Relaxed surfaces of HfMoNb4 (P-3m1)

Miller indices refer to the conventional cell with roughly a = 4.7 Å, c = 5.7 Å. A slab's termination, or an adsorbate's site, needn't be the most stable one. Unless it was free, the lattice is the bulk crystal's, which may come from another functional.

A (11-20) slab (5 Hf, 5 Mo and 20 Nb atoms), relaxed in r2SCAN:
30
Lattice="5.5859 0 0 0 8.2004 0 0 0 24.469" pbc="T T F"
Hf 0 0 7.451
Nb 4.596 2.774 7.553
Nb 0.99 5.426 7.553
Nb 1.843 2.726 7.659
Nb 3.743 5.474 7.659
Mo 2.793 0 7.767
Nb 0.943 1.375 9.843
Nb 4.643 6.825 9.843
Nb 3.712 1.367 9.885
Hf 0 4.1 9.885
Mo 2.793 4.1 9.88
Nb 1.874 6.833 9.885
Hf 0 0 12.235
Mo 2.793 0 12.235
Nb 1.856 2.747 12.235
Nb 4.61 2.695 12.235
Nb 0.976 5.505 12.235
Nb 3.729 5.453 12.235
Nb 0.943 1.375 14.626
Nb 3.712 1.367 14.584
Hf 0 4.1 14.584
Mo 2.793 4.1 14.589
Nb 1.874 6.833 14.584
Nb 4.643 6.825 14.626
Mo 2.793 0 16.702
Nb 1.843 2.726 16.81
Nb 3.743 5.474 16.81
Nb 4.596 2.774 16.916
Nb 0.99 5.426 16.916
Hf 0 0 17.018

A (01-12) slab (5 Hf, 5 Mo and 20 Nb atoms), relaxed in r2SCAN:
30
Lattice="4.7345 0 0 0 9.9221 0 0 0 24.2814" pbc="T T F"
Hf 0 0.014 7.456
Nb 2.367 8.222 7.545
Nb 2.367 1.761 7.622
Nb 0 6.687 7.647
Nb 0 3.469 7.71
Mo 2.367 5.147 7.76
Nb 2.367 0.095 9.751
Nb 0 1.737 9.793
Nb 0 5.074 9.849
Nb 2.367 6.732 9.845
Mo 0 8.388 9.759
Hf 2.367 3.406 9.898
Nb 2.367 8.482 12.024
Nb 0 0.183 12.067
Mo 2.367 1.816 12.141
Hf 0 6.777 12.141
Nb 0 3.45 12.215
Nb 2.367 5.073 12.257
Hf 2.367 0.226 14.384
Nb 2.367 6.823 14.437
Nb 0 8.481 14.433
Nb 0 1.896 14.489
Nb 2.367 3.538 14.53
Mo 0 5.167 14.522
Mo 2.367 8.408 16.522
Nb 0 0.164 16.572
Nb 0 6.868 16.634
Nb 2.367 1.872 16.659
Nb 2.367 5.333 16.736
Hf 0 3.619 16.825

A (10-10) slab (4 Hf, 4 Mo and 16 Nb atoms), relaxed in r2SCAN with the first 8 atoms held:
24
Lattice="4.7345 0 0 0 5.5859 0 0 0 30.0341" pbc="T T F"
Nb 0 0.96 12.967
Nb 0 3.717 12.967
Nb 2.367 1.869 14.334
Nb 2.367 4.626 14.334
Hf 0 0 15.7
Mo 0 2.793 15.7
Nb 2.367 0.96 17.067
Nb 2.367 3.717 17.067
Hf 0 5.423 7.488
Mo 0 2.626 7.886
Nb 2.367 0.986 8.808
Nb 2.367 3.732 8.911
Nb 0 4.589 10.191
Nb 0 1.841 10.259
Mo 2.367 2.779 11.618
Hf 2.367 5.572 11.589
Nb 0 1.915 18.412
Nb 0 4.68 18.412
Hf 2.367 0.065 19.831
Mo 2.367 2.86 19.772
Nb 0 3.744 21.114
Nb 0 0.974 21.207
Nb 2.367 2.096 22.274
Nb 2.367 4.634 22.426

A (0001) slab (6 Hf, 6 Mo and 24 Nb atoms), relaxed in r2SCAN:
36
Lattice="4.7345 0 0 0 8.2004 0 0 0 31.7576" pbc="T T F"
Hf 0 0.097 7.739
Nb 0 2.866 8.623
Nb 2.367 6.725 8.639
Nb 2.367 1.351 9.379
Nb 0 5.541 9.473
Mo 2.367 4.054 10.181
Mo 0 0.067 10.284
Nb 0 2.751 11.199
Nb 2.367 6.843 11.237
Nb 2.367 1.416 12.145
Nb 0 5.453 12.146
Hf 0 0.013 13.076
Hf 2.367 4.119 13.082
Nb 0 2.744 14.034
Nb 2.367 6.853 14.021
Nb 2.367 1.366 14.945
Nb 0 5.485 14.947
Mo 0 0.006 15.888
Mo 2.367 4.094 15.87
Nb 0 2.734 16.813
Nb 2.367 6.816 16.81
Nb 2.367 1.356 17.723
Nb 0 5.448 17.737
Hf 2.367 4.087 18.681
Hf 0 8.182 18.676
Nb 0 2.684 19.613
Nb 2.367 6.848 19.612
Nb 0 5.458 20.521
Nb 2.367 1.35 20.559
Mo 2.367 4.033 21.473
Mo 0 0.046 21.577
Nb 2.367 6.76 22.285
Nb 0 2.75 22.379
Nb 2.367 1.234 23.135
Nb 0 5.576 23.119
Hf 2.367 4.004 24.019

A (12-32) slab (8 Hf, 8 Mo and 32 Nb atoms), relaxed in r2SCAN:
48
Lattice="7.3224 0 0 1.1999 10.9281 0 0 0 24.514" pbc="T T F"
Nb 3.638 8.937 7.54
Hf 1.19 10.783 7.532
Nb 4.883 1.556 7.656
Nb 5.832 7.509 7.697
Nb 2.954 3.472 7.771
Mo 1 5.488 7.939
Hf 5.8 4.26 8.693
Nb 3.561 6.134 8.788
Nb 2.921 0.578 8.946
Nb 0.723 2.449 8.872
Nb 1.395 7.949 8.919
Mo 6.421 9.763 8.941
Nb 6.548 6.73 10.113
Nb 5.896 1.238 10.194
Mo 3.716 3.069 10.23
Hf 4.293 8.525 10.244
Nb 2.025 10.338 10.19
Nb 1.504 4.886 10.28
Nb 3.784 0.079 11.621
Hf 1.533 1.867 11.61
Nb 6.579 3.665 11.574
Nb 4.417 5.508 11.592
Mo 2.197 7.34 11.633
Nb 7.244 9.183 11.625
Mo 6.656 0.697 12.881
Nb 4.436 2.529 12.922
Nb 2.274 4.372 12.94
Hf 7.32 6.17 12.904
Nb 5.069 7.958 12.893
Nb 2.809 9.782 12.889
Nb 7.349 3.15 14.234
Mo 5.137 4.967 14.284
Nb 2.957 6.799 14.32
Nb 8.028 8.627 14.324
Hf 5.76 10.44 14.27
Nb 2.305 1.307 14.401
Nb 0.136 0.088 15.595
Nb 0.808 5.588 15.642
Nb 5.932 7.459 15.568
Mo 3.632 9.202 15.573
Nb 5.292 1.903 15.726
Hf 3.053 3.777 15.821
Mo 0.53 2.548 16.575
Nb 5.899 4.565 16.743
Nb 3.021 0.528 16.817
Nb 3.97 6.48 16.858
Hf 1.541 8.181 16.982
Nb 6.415 10.027 16.974
